Relaxed surfaces of Fe7Ga (I4/mmm)

Miller indices refer to the conventional cell with roughly a = 4.1 Å, c = 11.5 Å. A slab's termination, or an adsorbate's site, needn't be the most stable one. Unless it was free, the lattice is the bulk crystal's, which may come from another functional.

A (001) slab (14 Fe and 2 Ga atoms, net moment 35.1 μB), relaxed in RPBE with the first 8 atoms held:
16
Lattice="4.1153 0 0 0 4.1153 0 0 0 24.2471" pbc="T T F"
Fe 2.058 0 5.833
Fe 0 2.058 5.833
Fe 0 0 7.209
Fe 2.058 2.058 7.203
Fe 2.058 0 8.634
Fe 0 2.058 8.634
Ga 0 0 10.127
Fe 2.058 2.058 10.127
Fe 2.058 0 11.623
Fe 0 2.058 11.623
Fe 0 0 12.998
Fe 2.058 2.058 13.02
Fe 2.058 0 14.455
Fe 0 2.058 14.455
Fe 0 0 15.789
Ga 2.058 2.058 15.886

A (001) slab with O added as an adsorbate (56 Fe, 8 Ga and 1 O atoms, net moment 140.2 μB), relaxed in RPBE with the first 32 atoms held:
65
Lattice="8.2305 0 0 0 8.2305 0 0 0 24.2471" pbc="T T F"
Ga 2.058 2.058 5.846
Ga 6.173 2.058 5.846
Ga 2.058 6.173 5.846
Ga 6.173 6.173 5.846
Fe 0 0 5.942
Fe 4.115 0 5.942
Fe 0 4.115 5.942
Fe 4.115 4.115 5.942
Fe 2.058 0 7.277
Fe 6.173 0 7.277
Fe 0 2.058 7.277
Fe 4.115 2.058 7.277
Fe 2.058 4.115 7.277
Fe 6.173 4.115 7.277
Fe 0 6.173 7.277
Fe 4.115 6.173 7.277
Fe 0 0 8.734
Fe 4.115 0 8.734
Fe 2.058 2.058 8.706
Fe 6.173 2.058 8.706
Fe 0 4.115 8.734
Fe 4.115 4.115 8.734
Fe 2.058 6.173 8.706
Fe 6.173 6.173 8.706
Fe 2.058 0 10.127
Fe 6.173 0 10.127
Fe 0 2.058 10.127
Fe 4.115 2.058 10.127
Fe 2.058 4.115 10.127
Fe 6.173 4.115 10.127
Fe 0 6.173 10.127
Fe 4.115 6.173 10.127
Ga 4.119 0.004 11.613
Ga 8.227 0.004 11.612
Fe 2.058 2.057 11.619
Fe 6.173 2.057 11.625
Ga 4.119 4.112 11.612
Ga 8.227 4.112 11.612
Fe 2.058 6.173 11.612
Fe 6.173 6.173 11.619
Fe 2.057 0.019 13.107
Fe 0 2.057 13.131
Fe 4.114 2.058 13.131
Fe 2.057 4.095 13.107
Fe 6.172 4.115 13.131
Fe 4.134 6.172 13.107
Fe 8.211 6.172 13.107
Fe 6.173 8.229 13.131
Fe 2.056 6.172 14.427
Fe 0.003 4.118 14.545
Fe 4.111 4.118 14.545
Fe 0.003 8.226 14.545
Fe 4.111 8.226 14.544
Fe 2.057 2.057 14.58
Fe 6.172 2.057 14.561
Fe 6.173 6.172 14.58
Fe 0.027 2.057 15.923
Fe 4.084 2.057 15.923
Fe 6.172 4.143 15.923
Fe 6.173 8.199 15.923
Fe 2.056 4.173 15.962
Fe 0.058 6.172 15.962
Fe 4.056 6.173 15.962
Fe 2.058 8.171 15.962
O 2.054 6.169 16.599

A (001) slab (56 Fe and 8 Ga atoms, net moment 139.6 μB), relaxed in RPBE with the first 32 atoms held:
64
Lattice="8.2305 0 0 0 8.2305 0 0 0 24.2471" pbc="T T F"
Ga 2.058 2.058 5.846
Ga 6.173 2.058 5.846
Ga 2.058 6.173 5.846
Ga 6.173 6.173 5.846
Fe 0 0 5.942
Fe 4.115 0 5.942
Fe 0 4.115 5.942
Fe 4.115 4.115 5.942
Fe 2.058 0 7.277
Fe 6.173 0 7.277
Fe 0 2.058 7.277
Fe 4.115 2.058 7.277
Fe 2.058 4.115 7.277
Fe 6.173 4.115 7.277
Fe 0 6.173 7.277
Fe 4.115 6.173 7.277
Fe 0 0 8.734
Fe 4.115 0 8.734
Fe 2.058 2.058 8.706
Fe 6.173 2.058 8.706
Fe 0 4.115 8.734
Fe 4.115 4.115 8.734
Fe 2.058 6.173 8.706
Fe 6.173 6.173 8.706
Fe 2.058 0 10.127
Fe 6.173 0 10.127
Fe 0 2.058 10.127
Fe 4.115 2.058 10.127
Fe 2.058 4.115 10.127
Fe 6.173 4.115 10.127
Fe 0 6.173 10.127
Fe 4.115 6.173 10.127
Fe 2.058 2.058 11.618
Fe 6.173 2.058 11.616
Ga 0.001 4.116 11.608
Ga 4.114 4.116 11.608
Fe 2.058 6.173 11.619
Fe 6.173 6.173 11.618
Ga 0.001 8.23 11.608
Ga 4.114 8.23 11.608
Fe 2.058 0.002 13.117
Fe 6.173 0 13.114
Fe 0 2.058 13.114
Fe 4.115 2.058 13.114
Fe 2.058 4.114 13.117
Fe 6.173 4.115 13.114
Fe 4.117 6.173 13.117
Fe 8.229 6.173 13.117
Fe 4.118 0.003 14.536
Fe 8.229 0.003 14.536
Fe 2.058 2.058 14.544
Fe 6.173 2.058 14.543
Fe 4.118 4.113 14.536
Fe 8.228 4.113 14.536
Fe 2.058 6.173 14.541
Fe 6.173 6.173 14.544
Fe 6.173 0.001 15.91
Fe 0 2.058 15.91
Fe 4.116 2.058 15.91
Fe 2.058 4.117 15.906
Fe 6.173 4.115 15.91
Fe 0.002 6.173 15.906
Fe 4.114 6.174 15.906
Fe 2.058 8.23 15.906

A (001) slab with H added as an adsorbate (56 Fe, 8 Ga and 1 H atoms, net moment 139.7 μB), relaxed in RPBE with the first 32 atoms held:
65
Lattice="8.2305 0 0 0 8.2305 0 0 0 24.2471" pbc="T T F"
Ga 2.058 2.058 5.846
Ga 6.173 2.058 5.846
Ga 2.058 6.173 5.846
Ga 6.173 6.173 5.846
Fe 0 0 5.942
Fe 4.115 0 5.942
Fe 0 4.115 5.942
Fe 4.115 4.115 5.942
Fe 2.058 0 7.277
Fe 6.173 0 7.277
Fe 0 2.058 7.277
Fe 4.115 2.058 7.277
Fe 2.058 4.115 7.277
Fe 6.173 4.115 7.277
Fe 0 6.173 7.277
Fe 4.115 6.173 7.277
Fe 0 0 8.734
Fe 4.115 0 8.734
Fe 2.058 2.058 8.706
Fe 6.173 2.058 8.706
Fe 0 4.115 8.734
Fe 4.115 4.115 8.734
Fe 2.058 6.173 8.706
Fe 6.173 6.173 8.706
Fe 2.058 0 10.127
Fe 6.173 0 10.127
Fe 0 2.058 10.127
Fe 4.115 2.058 10.127
Fe 2.058 4.115 10.127
Fe 6.173 4.115 10.127
Fe 0 6.173 10.127
Fe 4.115 6.173 10.127
Ga 0.001 0.001 11.609
Ga 4.114 0.001 11.609
Fe 2.058 2.058 11.626
Fe 6.173 2.058 11.621
Ga 0.001 4.114 11.609
Ga 4.114 4.114 11.609
Fe 2.058 6.173 11.621
Fe 6.173 6.173 11.615
Fe 2.058 0.005 13.119
Fe 0.005 2.058 13.119
Fe 4.11 2.058 13.119
Fe 2.058 4.11 13.119
Fe 6.173 4.118 13.111
Fe 4.118 6.173 13.111
Fe 8.228 6.173 13.111
Fe 6.173 8.228 13.111
Fe 6.173 2.058 14.544
Fe 4.126 4.126 14.53
Fe 8.219 4.126 14.53
Fe 2.058 6.173 14.544
Fe 6.173 6.173 14.542
Fe 4.126 8.219 14.53
Fe 8.219 8.219 14.53
Fe 2.058 2.058 14.584
Fe 4.157 2.058 15.907
Fe 8.188 2.058 15.907
Fe 6.173 4.118 15.922
Fe 2.058 4.157 15.907
Fe 4.118 6.173 15.922
Fe 8.228 6.173 15.922
Fe 2.058 8.188 15.907
Fe 6.173 8.228 15.922
H 2.058 2.058 16.326

A (001) slab with H added as an adsorbate (56 Fe, 8 Ga and 1 H atoms, net moment 139.6 μB), relaxed in RPBE with the first 32 atoms held:
65
Lattice="8.2305 0 0 0 8.2305 0 0 0 24.2471" pbc="T T F"
Ga 2.058 2.058 5.846
Ga 6.173 2.058 5.846
Ga 2.058 6.173 5.846
Ga 6.173 6.173 5.846
Fe 0 0 5.942
Fe 4.115 0 5.942
Fe 0 4.115 5.942
Fe 4.115 4.115 5.942
Fe 2.058 0 7.277
Fe 6.173 0 7.277
Fe 0 2.058 7.277
Fe 4.115 2.058 7.277
Fe 2.058 4.115 7.277
Fe 6.173 4.115 7.277
Fe 0 6.173 7.277
Fe 4.115 6.173 7.277
Fe 0 0 8.734
Fe 4.115 0 8.734
Fe 2.058 2.058 8.706
Fe 6.173 2.058 8.706
Fe 0 4.115 8.734
Fe 4.115 4.115 8.734
Fe 2.058 6.173 8.706
Fe 6.173 6.173 8.706
Fe 2.058 0 10.127
Fe 6.173 0 10.127
Fe 0 2.058 10.127
Fe 4.115 2.058 10.127
Fe 2.058 4.115 10.127
Fe 6.173 4.115 10.127
Fe 0 6.173 10.127
Fe 4.115 6.173 10.127
Ga 0.002 0.004 11.608
Ga 4.115 0 11.61
Fe 2.055 2.06 11.625
Fe 6.172 2.058 11.621
Ga 0.001 4.114 11.611
Ga 4.111 4.113 11.608
Fe 2.057 6.174 11.621
Fe 6.174 6.172 11.613
Fe 2.056 0.015 13.115
Fe 0.008 2.06 13.125
Fe 4.1 2.059 13.115
Fe 2.055 4.108 13.125
Fe 6.171 4.12 13.11
Fe 4.119 6.166 13.105
Fe 8.226 6.175 13.11
Fe 6.18 8.227 13.105
Fe 6.155 2.058 14.532
Fe 4.122 4.123 14.532
Fe 8.215 4.131 14.536
Fe 2.058 6.19 14.532
Fe 6.171 6.174 14.538
Fe 4.131 8.214 14.514
Fe 8.222 8.223 14.532
Fe 2.051 2.065 14.606
Fe 4.156 2.013 15.913
Fe 8.128 2.05 15.895
Fe 6.153 4.127 15.919
Fe 2.065 4.218 15.895
Fe 4.122 6.184 15.921
Fe 8.219 6.193 15.919
Fe 2.103 8.19 15.913
Fe 6.162 8.224 15.921
H 2.288 1.827 16.341
